Relaxed surfaces of OsHf16Zn15O48 (R3)

Miller indices refer to the conventional cell with roughly a = 10.6 Å, c = 28.8 Å. A slab's termination, or an adsorbate's site, needn't be the most stable one. Unless it was free, the lattice is the bulk crystal's, which may come from another functional.

A (01-12) slab (32 Hf, 96 O, 2 Os and 30 Zn atoms), relaxed in r2SCAN with the first 65 atoms held:
160
Lattice="10.5466 0 0 0 11.3657 0 0 0 30.7649" pbc="T T F"
Zn 5.243 4.213 11.808
O 1.042 8.473 12.628
O 6.905 11.343 12.646
O 1.017 2.775 12.67
O 6.317 2.791 12.676
O 6.863 5.646 12.678
O 1.626 5.67 12.659
O 6.282 8.507 12.674
O 1.605 11.323 12.65
Hf 5.273 1.161 13.337
Hf 2.597 4.02 13.327
Hf 7.945 4.024 13.321
Hf 0 6.843 13.337
Hf 7.912 9.704 13.347
Hf 10.54 1.092 13.435
Hf 5.248 6.884 13.369
Hf 2.637 9.702 13.351
O 3.511 2.124 13.726
O 4.406 4.946 13.747
O 8.751 7.774 13.731
O 8.803 2.119 13.78
O 9.684 4.961 13.777
O 3.49 7.816 13.82
O 4.414 10.627 13.776
O 9.678 10.595 13.85
O 7.164 3.997 15.244
O 1.8 9.731 15.212
O 5.992 1.156 15.252
O 0.861 1.256 15.312
O 1.915 4.005 15.264
O 0.754 6.807 15.254
O 6.009 6.855 15.264
O 7.163 9.673 15.251
Zn 2.754 1.847 15.536
Zn 7.823 1.875 15.492
Zn 0.046 4.635 15.506
Zn 5.273 4.596 15.517
Zn 2.624 7.404 15.545
Zn 7.88 7.443 15.483
Zn 5.284 10.288 15.553
Os 0 10.721 15.797
O 3.629 0.37 16.538
O 8.879 0.508 16.491
O 4.25 3.192 16.511
O 9.566 3.296 16.535
O 3.672 6.052 16.529
O 8.9 6.106 16.516
O 4.231 8.914 16.534
O 9.615 8.925 16.482
Hf 2.537 10.111 17.135
Hf 8.017 10.104 17.145
Hf 5.278 1.54 17.235
Hf 2.654 4.43 17.237
Hf 7.918 4.453 17.2
Hf 5.273 7.292 17.227
Hf 10.544 7.257 17.204
Hf 0 1.687 17.277
O 7.042 2.53 17.589
O 0.876 5.362 17.63
O 6.139 5.37 17.605
O 1.778 8.184 17.599
O 7.054 8.228 17.614
O 6.164 11.018 17.591
O 1.779 2.555 17.703
O 0.806 11.074 17.75
O 5.846 3.337 6.449
O 6.133 0.264 7.628
O 6.089 5.866 7.747
O 7.113 8.683 7.674
Os 5.491 4.015 7.93
Zn 7.789 6.816 8.027
Zn 5.482 9.676 7.952
Zn 7.834 0.904 8.104
O 9.254 2.233 8.656
O 8.91 5.276 8.74
O 4.239 8.21 8.738
O 4.339 2.571 8.773
O 3.862 5.086 8.796
O 9.477 7.941 8.804
O 3.717 10.845 8.752
O 9.066 10.914 8.792
Hf 5.192 0.776 9.342
Hf 7.91 3.659 9.435
Hf 8.011 9.29 9.37
Hf 5.18 6.615 9.484
Hf 10.461 0.817 9.607
Hf 2.709 3.627 9.598
Hf 10.463 6.44 9.595
Hf 2.715 9.341 9.578
O 1.692 1.834 9.843
O 6.958 1.776 9.931
O 0.97 4.631 9.871
O 1.655 7.517 9.866
O 0.986 10.413 9.908
O 6.086 4.551 10.004
O 6.961 7.424 10.041
O 6.255 10.303 9.957
O 8.677 3.679 11.341
O 4.492 0.769 11.377
O 9.753 0.891 11.421
O 3.386 3.643 11.411
O 4.436 6.511 11.414
O 9.759 6.472 11.415
O 3.431 9.341 11.403
O 8.71 9.296 11.411
Zn 0.047 4.013 11.524
Zn 0.049 9.672 11.45
Zn 2.602 1.235 11.555
Zn 7.819 1.364 11.604
Zn 2.556 7.016 11.561
Zn 5.355 9.936 11.617
Zn 7.852 7.097 11.713
O 8.804 10.23 19.04
O 4.446 1.63 19.093
O 3.374 4.416 19.12
O 8.799 4.527 19.053
O 9.831 7.319 19.111
O 4.434 7.449 19.07
O 3.314 10.055 19.122
O 9.758 1.692 19.176
Zn 5.194 10.404 19.209
Zn 7.956 7.754 19.336
Zn 7.843 2.112 19.384
Zn 5.264 4.784 19.375
Zn 2.444 7.893 19.395
Zn 2.502 2.226 19.538
Zn 0.269 5.117 19.519
Zn 0.237 10.708 19.605
O 6.412 3.524 20.35
O 1.634 6.425 20.435
O 6.327 9.296 20.353
O 1.593 0.705 20.536
O 6.962 0.798 20.533
O 6.99 6.496 20.477
O 1.139 9.177 20.482
O 1.109 3.586 20.576
Hf 5.245 7.556 20.834
Hf 8.036 10.44 20.821
Hf 5.16 1.835 20.912
Hf 8.085 4.761 20.853
Hf 10.445 2.028 21.164
O 4.586 5.722 21.201
Hf 10.427 7.664 21.209
Hf 2.81 4.781 21.276
Hf 2.776 10.429 21.276
O 8.739 8.674 21.434
O 4.475 0.071 21.456
O 3.676 2.964 21.544
O 9.686 5.762 21.482
O 9.677 0.027 21.555
O 8.807 3.048 21.563
O 3.732 8.518 21.789
Zn 2.455 7.542 22.794
O 2.408 5.592 23.034
O 1.976 10.322 23.044
O 0.566 7.58 23.091
Zn 0.486 11.331 23.06
O 0.297 1.842 23.184
Zn 0.441 5.691 23.525
Zn 10.534 3.488 23.976

A (01-12) slab (32 Hf, 96 O, 2 Os and 30 Zn atoms), relaxed in r2SCAN with the first 64 atoms held:
160
Lattice="10.5466 0 0 0 11.3657 0 0 0 29.0622" pbc="T T F"
Zn 0 3.994 11.529
Zn 0.043 9.878 11.645
Zn 2.609 1.384 11.672
Zn 7.927 1.394 11.656
Zn 7.913 7.037 11.722
Zn 2.588 7.08 11.654
Zn 5.273 9.895 11.667
Zn 5.243 4.213 11.808
O 1.042 8.473 12.628
O 6.905 11.343 12.646
O 1.017 2.775 12.67
O 6.317 2.791 12.676
O 6.863 5.646 12.678
O 1.626 5.67 12.659
O 6.282 8.507 12.674
O 1.605 11.323 12.65
Hf 5.273 1.161 13.337
Hf 2.597 4.02 13.327
Hf 7.945 4.024 13.321
Hf 0 6.843 13.337
Hf 7.912 9.704 13.347
Hf 10.54 1.092 13.435
Hf 5.248 6.884 13.369
Hf 2.637 9.702 13.351
O 3.511 2.124 13.726
O 4.406 4.946 13.747
O 8.751 7.774 13.731
O 8.803 2.119 13.78
O 9.684 4.961 13.777
O 3.49 7.816 13.82
O 4.414 10.627 13.776
O 9.678 10.595 13.85
O 7.164 3.997 15.244
O 1.8 9.731 15.212
O 5.992 1.156 15.252
O 0.861 1.256 15.312
O 1.915 4.005 15.264
O 0.754 6.807 15.254
O 6.009 6.855 15.264
O 7.163 9.673 15.251
Zn 2.754 1.847 15.536
Zn 7.823 1.875 15.492
Zn 0.046 4.635 15.506
Zn 5.273 4.596 15.517
Zn 2.624 7.404 15.545
Zn 7.88 7.443 15.483
Zn 5.284 10.288 15.553
Os 0 10.721 15.797
O 3.629 0.37 16.538
O 8.879 0.508 16.491
O 4.25 3.192 16.511
O 9.566 3.296 16.535
O 3.672 6.052 16.529
O 8.9 6.106 16.516
O 4.231 8.914 16.534
O 9.615 8.925 16.482
Hf 2.537 10.111 17.135
Hf 8.017 10.104 17.145
Hf 5.278 1.54 17.235
Hf 2.654 4.43 17.237
Hf 7.918 4.453 17.2
Hf 5.273 7.292 17.227
Hf 10.544 7.257 17.204
Hf 0 1.687 17.277
O 7.061 3.1 7.549
O 0.642 0.2 7.668
O 5.943 0.219 7.657
O 2.004 3.018 7.66
O 0.73 5.844 7.677
O 6.088 6.022 7.735
O 1.983 8.728 7.651
O 7.295 8.775 7.693
Zn 2.335 1.116 7.891
Zn 0.297 3.95 7.907
Zn 2.388 6.813 7.91
Zn 0.288 9.652 7.91
Zn 5.609 9.688 7.863
Zn 7.61 1.139 7.958
Zn 7.783 6.918 7.971
Os 5.54 4.151 8.194
O 3.735 5.365 8.75
O 9.609 2.639 8.754
O 8.794 5.468 8.833
O 9.695 8.3 8.832
O 4.432 8.389 8.792
O 3.489 11.184 8.819
O 8.771 11.19 8.862
O 4.447 2.59 8.959
Hf 7.873 3.719 9.382
Hf 2.676 9.413 9.433
Hf 5.227 0.793 9.488
Hf 10.487 0.877 9.454
Hf 2.693 3.672 9.454
Hf 10.523 6.524 9.463
Hf 5.266 6.728 9.534
Hf 7.995 9.426 9.492
O 1.802 7.438 9.931
O 1.71 1.829 10.01
O 7.019 1.817 9.959
O 0.936 4.627 9.995
O 0.901 10.336 9.982
O 6.2 10.325 10.023
O 6.07 4.721 10.065
O 7.041 7.538 10.075
O 3.389 3.643 11.448
O 8.638 3.643 11.402
O 9.791 6.485 11.436
O 3.392 9.31 11.436
O 4.486 0.751 11.461
O 9.801 0.807 11.481
O 4.489 6.559 11.458
O 8.714 9.355 11.474
O 6.992 2.582 17.701
O 0.927 5.413 17.724
O 6.196 5.427 17.72
O 1.727 8.235 17.705
O 6.995 8.288 17.717
O 6.222 11.08 17.687
O 1.729 2.607 17.801
O 0.836 11.108 17.796
O 4.392 1.695 19.142
O 8.796 4.563 19.142
O 9.662 7.398 19.131
O 3.485 10.216 19.11
O 8.795 10.254 19.109
O 9.642 1.768 19.166
O 3.541 4.563 19.153
O 4.402 7.4 19.157
Zn 5.448 10.276 19.251
Zn 7.675 1.984 19.43
Zn 5.506 4.796 19.43
Zn 7.689 7.626 19.42
Zn 2.427 7.653 19.428
Zn 2.445 1.981 19.499
Zn 0.222 4.824 19.451
Zn 0.191 10.5 19.548
O 1.474 0.596 20.531
O 6.774 0.617 20.542
O 6.455 3.42 20.505
O 1.464 6.27 20.504
O 6.736 6.255 20.524
O 6.43 9.101 20.479
O 1.167 3.44 20.553
O 1.173 9.107 20.556
Hf 8.084 10.39 20.95
Hf 5.085 1.822 20.99
Hf 10.334 1.881 21.017
Hf 2.852 4.711 21.009
Hf 8.121 4.702 21.004
Hf 5.066 7.526 21.03
Hf 10.329 7.549 20.995
Hf 2.864 10.384 20.978
O 9.515 0.194 21.639
O 4.195 0.239 21.734
O 3.712 3.066 21.669
O 8.968 3.072 21.748
O 9.486 5.914 21.714
O 3.725 8.771 21.719
O 8.945 8.755 21.676
O 4.192 5.922 21.764

A (01-12) slab (32 Hf, 96 O, 2 Os and 30 Zn atoms), relaxed in r2SCAN with the first 64 atoms held:
160
Lattice="10.5466 0 0 0 11.3657 0 0 0 29.0622" pbc="T T F"
Zn 0 3.994 11.529
Zn 0.043 9.878 11.645
Zn 2.609 1.384 11.672
Zn 7.927 1.394 11.656
Zn 7.913 7.037 11.722
Zn 2.588 7.08 11.654
Zn 5.273 9.895 11.667
Zn 5.243 4.213 11.808
O 1.042 8.473 12.628
O 6.905 11.343 12.646
O 1.017 2.775 12.67
O 6.317 2.791 12.676
O 6.863 5.646 12.678
O 1.626 5.67 12.659
O 6.282 8.507 12.674
O 1.605 11.323 12.65
Hf 5.273 1.161 13.337
Hf 2.597 4.02 13.327
Hf 7.945 4.024 13.321
Hf 0 6.843 13.337
Hf 7.912 9.704 13.347
Hf 10.54 1.092 13.435
Hf 5.248 6.884 13.369
Hf 2.637 9.702 13.351
O 3.511 2.124 13.726
O 4.406 4.946 13.747
O 8.751 7.774 13.731
O 8.803 2.119 13.78
O 9.684 4.961 13.777
O 3.49 7.816 13.82
O 4.414 10.627 13.776
O 9.678 10.595 13.85
O 7.164 3.997 15.244
O 1.8 9.731 15.212
O 5.992 1.156 15.252
O 0.861 1.256 15.312
O 1.915 4.005 15.264
O 0.754 6.807 15.254
O 6.009 6.855 15.264
O 7.163 9.673 15.251
Zn 2.754 1.847 15.536
Zn 7.823 1.875 15.492
Zn 0.046 4.635 15.506
Zn 5.273 4.596 15.517
Zn 2.624 7.404 15.545
Zn 7.88 7.443 15.483
Zn 5.284 10.288 15.553
Os 0 10.721 15.797
O 3.629 0.37 16.538
O 8.879 0.508 16.491
O 4.25 3.192 16.511
O 9.566 3.296 16.535
O 3.672 6.052 16.529
O 8.9 6.106 16.516
O 4.231 8.914 16.534
O 9.615 8.925 16.482
Hf 2.537 10.111 17.135
Hf 8.017 10.104 17.145
Hf 5.278 1.54 17.235
Hf 2.654 4.43 17.237
Hf 7.918 4.453 17.2
Hf 5.273 7.292 17.227
Hf 10.544 7.257 17.204
Hf 0 1.687 17.277
O 7.061 3.1 7.543
O 0.644 0.198 7.666
O 5.945 0.221 7.657
O 2.005 3.016 7.659
O 0.73 5.842 7.676
O 6.086 6.018 7.734
O 1.983 8.726 7.65
O 7.293 8.773 7.693
Zn 2.336 1.115 7.886
Zn 0.297 3.949 7.904
Zn 2.388 6.81 7.91
Zn 0.288 9.651 7.908
Zn 5.608 9.69 7.862
Zn 7.615 1.134 7.96
Zn 7.782 6.919 7.976
Os 5.55 4.148 8.188
O 3.736 5.361 8.748
O 9.61 2.636 8.75
O 8.794 5.466 8.831
O 9.693 8.298 8.83
O 4.432 8.388 8.788
O 3.491 11.184 8.814
O 8.774 11.186 8.861
O 4.452 2.597 8.954
Hf 7.879 3.716 9.384
Hf 2.676 9.413 9.431
Hf 5.226 0.794 9.487
Hf 10.49 0.874 9.454
Hf 2.69 3.672 9.454
Hf 10.524 6.525 9.463
Hf 5.262 6.728 9.536
Hf 7.994 9.425 9.493
O 1.802 7.437 9.93
O 1.712 1.827 10.008
O 7.021 1.816 9.954
O 0.935 4.626 9.993
O 0.901 10.334 9.981
O 6.199 10.327 10.021
O 6.071 4.72 10.061
O 7.04 7.535 10.074
O 3.39 3.642 11.445
O 8.638 3.643 11.399
O 9.791 6.484 11.433
O 3.393 9.309 11.433
O 4.487 0.752 11.458
O 9.801 0.807 11.477
O 4.489 6.557 11.455
O 8.714 9.354 11.472
O 6.994 2.581 17.693
O 0.926 5.413 17.722
O 6.193 5.424 17.718
O 1.726 8.235 17.702
O 7.004 8.277 17.703
O 6.222 11.079 17.678
O 1.73 2.606 17.796
O 0.837 11.108 17.791
O 4.391 1.701 19.144
O 8.798 4.565 19.137
O 4.39 7.391 19.149
O 9.657 7.397 19.128
O 3.495 10.223 19.113
O 8.799 10.249 19.111
O 9.643 1.766 19.167
O 3.542 4.562 19.151
Zn 5.468 10.375 19.315
Zn 7.671 1.964 19.421
Zn 0.225 4.806 19.445
Zn 5.509 4.783 19.428
Zn 7.685 7.627 19.414
Zn 2.422 7.657 19.428
Zn 2.437 1.967 19.495
Zn 0.193 10.498 19.542
O 1.458 0.583 20.535
O 6.736 0.576 20.499
O 6.462 3.406 20.506
O 1.464 6.264 20.501
O 6.736 6.25 20.518
O 1.18 9.095 20.544
O 6.438 9.09 20.477
O 1.17 3.432 20.552
Hf 5.076 1.83 20.999
Hf 10.328 1.878 21.026
Hf 2.852 4.709 21.006
Hf 8.123 4.698 20.999
Hf 5.065 7.53 21.01
Hf 10.33 7.543 20.988
Hf 2.863 10.382 20.977
Hf 8.09 10.381 20.956
O 4.19 0.241 21.736
O 9.48 0.213 21.664
O 3.717 3.074 21.686
O 4.194 5.924 21.749
O 9.481 5.917 21.711
O 3.727 8.768 21.713
O 8.958 8.756 21.68
O 8.976 3.083 21.756

A (10-14) slab (32 Hf, 96 O, 2 Os and 30 Zn atoms), relaxed in r2SCAN with the first 72 atoms held:
160
Lattice="10.5466 0 0 0 15.5052 0 0 0 26.3263" pbc="T T F"
O 0.876 0.805 11.104
O 6.139 0.781 11.095
O 9.687 4.681 11.128
O 0.891 8.516 11.127
O 6.08 8.68 11.088
O 4.406 12.405 11.123
O 9.684 12.436 11.111
O 4.405 4.751 11.167
Os 5.273 6.701 11.24
Zn 0 2.509 11.641
Zn 0.01 6.414 11.646
Zn 0.046 14.123 11.611
Zn 5.316 2.484 11.656
Zn 5.243 10.401 11.655
Zn 5.273 14.13 11.652
Zn 0 10.101 11.845
Hf 2.654 0.319 11.992
Hf 7.918 0.285 11.965
Hf 2.639 4.16 12.003
Hf 7.91 4.163 12.005
Hf 2.744 7.979 11.991
Hf 7.81 7.97 11.984
Hf 2.597 11.893 12.002
Hf 7.945 11.887 11.997
O 3.43 2.198 12.163
O 8.662 2.178 12.186
O 7.073 6.018 12.166
O 1.89 6.051 12.227
O 3.388 9.913 12.176
O 8.638 9.9 12.218
O 1.915 13.818 12.213
O 7.164 13.797 12.22
O 9.566 15.01 13.049
O 1.009 3.369 13.125
O 4.342 7.199 13.096
O 9.505 7.25 13.113
O 4.25 14.976 13.149
O 6.315 3.319 13.153
O 1.017 11.112 13.173
O 6.317 11.12 13.158
O 7.042 0.476 13.918
O 1.779 0.592 13.905
O 8.763 4.439 13.929
O 7.052 8.235 13.948
O 1.781 8.254 13.905
O 3.511 12.097 13.928
O 8.803 12.15 13.939
O 3.477 4.345 13.962
Zn 7.861 2.209 14.441
Zn 7.927 9.963 14.444
Zn 7.823 13.828 14.356
Zn 2.754 13.869 14.388
Zn 2.639 2.272 14.49
Zn 2.607 6.054 14.469
Zn 7.897 6.112 14.515
Zn 2.609 9.977 14.455
Hf 0 0.079 14.725
Hf 5.273 3.859 14.847
Hf 10.522 3.895 14.81
Hf 5.271 7.748 14.83
Hf 0 7.774 14.797
Hf 5.273 11.612 14.847
Hf 5.278 0.023 14.866
Hf 10.54 11.702 14.925
O 4.509 1.892 15.021
O 9.748 1.925 14.956
O 0.736 5.777 15.032
O 4.501 9.634 15.032
O 9.808 9.672 15.022
O 5.992 13.516 15.047
O 0.861 13.585 14.953
O 6.027 5.762 15.079
O 1.275 3.713 7.644
O 1.242 11.5 7.619
O 1.821 0.796 8.312
O 6.959 1.363 8.307
O 8.739 4.627 8.295
O 3.719 5.378 8.258
O 1.794 8.535 8.262
O 7.01 9.149 8.265
O 8.757 12.417 8.298
O 3.665 13.15 8.269
Zn 2.513 10.376 8.372
Zn 2.566 2.641 8.464
Zn 2.506 6.726 8.612
Zn 7.963 2.875 8.793
Zn 7.989 10.672 8.779
Zn 2.539 14.523 8.776
O 4.429 10.291 8.869
Hf 0.127 4.295 9.03
O 4.443 2.523 9.057
Hf 5.472 8.505 9.139
Hf 0.129 12.039 9.055
Hf 5.461 0.642 9.217
Zn 8.082 6.07 9.247
O 0.616 6.296 9.237
Hf 5.032 12.281 9.222
Zn 8.006 13.839 9.222
O 6.087 14.115 9.213
Hf 0.121 0.56 9.294
Hf 5.066 4.555 9.311
O 6.142 6.422 9.267
Hf 0.129 8.324 9.32
O 9.799 10.092 9.319
O 0.642 14.051 9.333
O 9.798 2.345 9.354
O 3.667 7.598 10.171
O 8.868 15.252 10.219
O 6.808 3.675 10.312
O 8.878 7.491 10.263
O 6.798 11.452 10.299
O 3.729 15.316 10.327
O 1.583 3.574 10.407
O 1.609 11.316 10.382
O 8.921 14.622 15.811
O 6.916 3.083 15.871
O 1.663 3.155 15.918
O 3.506 7.046 15.871
O 8.919 6.993 15.88
O 1.706 10.902 15.91
O 6.946 10.866 15.859
O 3.472 14.854 15.901
O 4.408 4.289 16.743
O 0.833 8.16 16.736
O 6.126 0.033 16.815
O 0.663 0.315 16.781
O 6.15 7.804 16.815
O 4.401 12.064 16.758
O 9.752 3.815 16.944
O 9.765 11.717 16.93
Os 10.545 13.764 16.921
Zn 10.265 9.702 17.119
Zn 10.143 1.906 17.153
Hf 2.78 3.565 17.46
Zn 5.376 5.945 17.481
Hf 2.763 11.342 17.465
Zn 5.355 13.699 17.484
Hf 8.118 7.271 17.641
Hf 2.555 7.376 17.559
Hf 2.501 15.068 17.59
Hf 7.415 3.292 17.741
Hf 7.51 11.093 17.714
Hf 8.197 14.892 17.69
O 7.188 5.343 17.93
Zn 10.499 5.334 17.864
O 8.558 9.301 17.911
O 1.804 13.09 17.907
O 8.457 1.47 17.965
O 2.904 1.657 18.041
O 1.908 5.349 17.989
O 2.984 9.431 18.05
O 7.162 13.125 17.978
Zn 5.012 1.04 18.237
Zn 5.048 8.854 18.244
O 4.233 7.091 18.603
O 4.18 14.801 18.624
O 5.897 2.618 18.656
O 9.576 6.645 18.731
O 6.025 10.372 18.656
O 9.706 14.268 18.721

A (11-20) slab (32 Hf, 96 O, 2 Os and 30 Zn atoms), relaxed in r2SCAN with the first 62 atoms held:
160
Lattice="11.3657 0 0 1.5792 15.4246 0 0 0 24.9875" pbc="T T F"
O 8.89 5.748 10.432
O 3.201 5.755 10.432
O 4.005 13.48 10.457
Zn 0.971 5.987 11.149
Zn 6.768 5.996 11.091
Zn 7.08 9.87 11.13
Hf 4.02 11.544 11.139
Hf 10.111 15.351 11.079
Hf 2.851 0.028 11.196
Zn 0.564 2.226 11.181
Zn 6.287 2.16 11.196
Hf 8.917 3.825 11.214
Hf 3.231 3.851 11.181
Hf 9.347 7.704 11.186
Zn 1.384 9.888 11.151
Hf 9.702 11.567 11.179
Zn 7.404 13.761 11.166
Hf 3.632 7.649 11.286
Zn 1.847 13.753 11.296
O 8.495 1.871 11.907
O 3.645 9.592 11.93
O 9.32 9.61 11.931
O 2.872 1.916 11.972
O 1.301 4.235 12.02
O 7.816 12.036 12.032
O 7.012 4.284 12.072
O 5.401 6.995 12.148
O 2.124 11.943 12.053
O 10.999 7.02 12.168
O 6.052 14.746 12.214
O 11.735 14.754 12.171
O 8.189 7.039 12.835
O 3.192 14.728 12.792
O 8.914 14.75 12.773
O 4.123 4.354 12.947
O 2.453 6.986 12.884
O 4.946 11.963 12.948
O 9.854 4.281 12.953
O 6.539 9.641 13.017
O 12.141 9.605 13.043
O 10.627 11.992 12.956
O 5.682 1.93 13.077
O 11.363 1.902 13.051
Hf 5.713 0.019 13.815
Hf 11.327 0.027 13.82
Zn 8.887 2.033 13.815
Hf 11.737 3.841 13.815
Hf 5.986 3.939 13.808
Os 4.249 6.301 13.815
Hf 12.15 7.708 13.813
Hf 6.58 7.781 13.815
Zn 9.895 9.884 13.815
Zn 4.213 10.024 13.785
Hf 6.884 11.586 13.79
Hf 12.527 11.554 13.815
Zn 4.596 13.733 13.815
Zn 10.288 13.769 13.826
Zn 3.406 2.149 13.858
Zn 9.529 6.01 13.862
O 12.522 13.469 14.534
O 11.7 5.758 14.569
O 6.855 13.48 14.551
O 11.551 12.724 7.133
O 8.024 7.135 7.584
O 2.399 7.2 7.572
O 3.351 14.852 7.589
O 11.367 2.024 7.806
O 4.126 4.194 7.821
O 9.85 4.228 7.79
O 4.949 11.866 7.78
O 9.191 14.831 7.806
O 5.578 1.89 7.857
O 6.335 9.632 7.879
O 11.786 9.747 7.922
Os 10.898 14.162 8.201
Zn 3.363 5.832 8.387
Zn 9.033 5.818 8.386
Zn 4.306 13.524 8.423
Hf 0.248 0.146 8.472
Zn 9.256 2.351 8.46
Zn 4.327 9.935 8.527
Hf 5.867 0.035 8.612
Zn 3.552 2.214 8.56
Hf 5.901 3.798 8.636
Hf 11.635 3.858 8.63
Hf 0.923 7.822 8.613
Hf 6.537 7.767 8.62
Zn 9.951 9.743 8.649
Hf 6.717 11.527 8.598
Hf 12.373 11.664 8.61
O 6.88 13.513 9.095
O 6.134 5.755 9.186
O 11.92 5.814 9.171
O 9.464 0.557 9.32
O 10.263 8.007 9.401
O 4.548 8.184 9.448
O 8.609 10.87 9.363
O 2.837 10.953 9.408
O 12.61 13.608 9.383
O 3.878 0.474 9.451
O 2.088 3.188 9.495
O 7.754 3.2 9.478
O 10.619 3.276 10.236
O 11.402 11.002 10.238
O 0.977 0.514 10.349
O 6.611 0.459 10.349
O 4.958 3.232 10.282
O 7.439 8.142 10.346
O 5.777 10.989 10.265
O 1.755 8.174 10.36
O 9.485 13.456 10.634
O 3.771 0.427 14.646
O 10.245 8.164 14.633
O 4.592 8.266 14.554
O 9.441 0.426 14.662
O 2.057 3.206 14.74
O 7.762 3.28 14.706
O 6.132 5.807 14.683
O 2.856 10.968 14.742
O 8.586 10.97 14.714
O 4.911 3.194 15.528
O 5.674 10.897 15.472
O 11.391 10.872 15.533
O 0.871 0.334 15.614
O 6.585 0.471 15.607
O 10.653 3.194 15.606
O 3.316 5.713 15.587
O 7.371 8.253 15.618
O 1.634 8.079 15.651
O 8.954 5.798 15.778
O 4.11 13.463 15.754
O 9.757 13.491 15.765
Hf 3.685 7.703 16.248
Hf 8.763 3.844 16.323
Hf 2.912 0.032 16.376
Hf 8.589 0.049 16.42
Zn 0.664 2.125 16.415
Zn 6.399 2.28 16.442
Hf 3.02 3.849 16.359
Hf 9.38 7.807 16.383
Hf 3.83 11.52 16.379
Hf 9.54 11.55 16.354
Zn 1.474 9.922 16.477
Zn 7.157 10.031 16.47
Zn 11.949 6.001 16.622
Zn 6.943 13.525 16.586
Zn 12.701 13.57 16.576
Zn 6.161 5.749 16.771
O 3.423 9.597 17.037
O 2.536 1.92 17.085
O 8.387 1.941 17.078
O 9.164 9.681 17.12
O 7.752 11.928 17.172
O 2.108 11.972 17.217
O 7.027 4.186 17.25
O 1.487 4.521 17.3
O 5.063 7.051 17.411
O 5.938 14.815 17.447
O 11.632 14.807 17.447
O 10.796 7.168 17.477

A (10-11) slab (32 Hf, 96 O, 2 Os and 30 Zn atoms), relaxed in r2SCAN with the first 80 atoms held:
160
Lattice="10.5466 0 0 -5.2733 10.0684 0 0 0 31.9597" pbc="T T F"
O 8.751 1.318 11.882
O 3.49 1.414 11.907
O 6.164 6.361 11.878
O 0.806 6.519 11.937
Hf 0 0.419 12.341
Hf 5.248 0.47 12.331
Hf -2.53 5.432 12.292
Hf 2.537 5.428 12.28
O -0.931 4.166 12.768
O 4.231 4.198 12.81
O -3.647 9.214 12.804
O 1.59 9.213 12.834
Zn 7.88 2.448 13.261
Zn 2.624 2.47 13.331
Zn 5.273 7.27 13.362
Zn -0.03 7.625 13.373
O -1.885 6.929 13.53
O 0.754 1.864 13.601
O 6.009 1.902 13.571
O 3.365 6.894 13.557
O 7.054 4.585 14.03
O 1.778 4.545 14.054
O -0.867 9.582 14.058
O 4.411 9.614 14.066
Hf -0.002 3.647 14.51
Hf 5.273 3.687 14.499
Hf -2.677 8.665 14.498
Hf 2.672 8.662 14.49
O 8.9 2.379 14.949
O 3.672 2.355 14.999
O 1.044 7.375 15.02
O 6.291 7.361 15.029
Zn 0.046 0.661 15.427
Zn 2.654 5.697 15.435
Zn 5.273 0.643 15.464
Zn -2.664 5.702 15.452
O 7.164 0.049 15.747
O -0.772 5.094 15.737
O 1.915 0.07 15.754
O 4.535 5.131 15.75
O 6.139 2.741 16.214
O 0.876 2.755 16.235
O -1.762 7.752 16.206
O 3.53 7.79 16.245
Hf 7.918 1.841 16.655
Hf 2.654 1.854 16.697
Hf 0 6.834 16.694
Hf 5.266 6.865 16.809
O 9.566 0.588 17.114
O 4.25 0.503 17.178
O 1.632 5.544 17.156
O 6.879 5.534 17.174
Zn 2.549 8.944 17.532
Zn 5.316 3.835 17.635
Zn 0 3.863 17.637
Zn -2.519 8.96 17.582
O 3.43 3.314 17.894
O 8.662 3.284 17.901
O 0.718 8.298 17.929
O 6.134 8.408 17.891
O 7.042 0.903 18.379
O 1.779 1.006 18.433
O -0.86 5.949 18.431
O 4.405 5.985 18.503
Hf 0 0.122 18.824
Hf 2.639 5.027 18.863
Hf 7.91 5.028 18.867
Hf 0.005 10.064 18.909
O 3.606 8.83 19.222
O 1.009 3.742 19.347
O 6.315 3.685 19.343
O -1.644 8.777 19.358
Os 5.273 7.558 19.659
Zn 7.861 2.043 19.785
Zn 0.01 7.092 19.833
Zn 2.639 2.068 19.861
O 7.073 6.473 20.041
O 4.509 1.456 20.087
O 9.748 1.52 20.051
O 1.89 6.466 20.11
O -4.126 9.723 7.414
O 1.175 9.679 7.438
O 3.779 4.651 7.454
O -1.473 4.628 7.557
Hf 5.375 4.087 8.326
Hf 2.78 9.143 8.304
Hf -2.537 9.155 8.276
O -1.199 7.614 8.39
O 1.409 2.525 8.496
O 6.669 2.533 8.455
Hf 0.096 4.052 8.479
O 4.054 7.579 8.47
Zn -2.349 5.916 8.626
Zn 0.342 0.808 8.723
Zn 5.616 0.812 8.683
Zn 3.009 5.849 8.728
O 3.667 0.697 8.969
O 8.939 0.715 8.972
O 6.276 5.721 8.989
O 1.07 5.683 9.219
O -3.507 8.328 9.777
O 1.773 8.399 9.831
O 4.399 3.345 9.862
O -0.869 3.233 10.019
Hf 2.665 2.236 10.119
Hf 7.904 2.232 10.112
Hf 5.282 7.28 10.138
Hf -0.004 7.404 10.055
O 1.164 0.847 10.631
O 6.373 0.91 10.641
O -1.594 6.048 10.572
O 3.738 5.953 10.652
Os 0.081 4.802 11.008
O 4.528 8.8 11.246
O -0.781 8.855 11.226
Zn -2.656 9.37 11.226
O 1.852 3.693 11.294
O 7.179 3.736 11.288
Zn 5.321 4.374 11.295
Zn 2.662 9.39 11.295
O 3.479 4.034 20.538
O 0.855 9.103 20.642
O -1.791 4.141 20.664
O -4.47 9.202 20.665
Hf -0.041 3.175 21.04
Hf 5.204 3.168 21.029
Hf 2.637 8.146 21.005
Hf -2.72 8.156 21.014
O 6.876 1.891 21.427
O -1.039 6.942 21.435
O 4.34 6.939 21.373
O 1.589 1.886 21.465
O 6.109 4.635 22.221
O -1.827 9.665 22.206
O 3.497 9.656 22.195
O 0.877 4.624 22.262
Zn 7.974 4.388 22.721
Zn 0.049 9.431 22.689
O -0.896 2.285 22.815
O 4.339 2.338 22.831
O -3.522 7.33 22.826
O 1.77 7.305 22.785
Zn 5.28 9.468 22.926
Hf 7.822 1.384 23.027
Zn 2.632 4.408 23.03
Hf -0.078 6.43 23.038
Hf 5.222 6.423 23.026
Hf 2.546 1.387 23.063
O -1.172 4.986 23.939
O 1.457 10.002 23.916
Zn 0.057 3.495 24.029
Zn 5.404 3.512 24.006
O 4.149 4.994 24.01
Zn 2.71 8.537 23.986
Zn -2.498 8.551 23.994
O -3.782 10.002 24.013
O 7.185 2.935 24.097
O -0.709 7.985 24.093
O 4.503 7.957 24.103
O 1.849 2.907 24.182
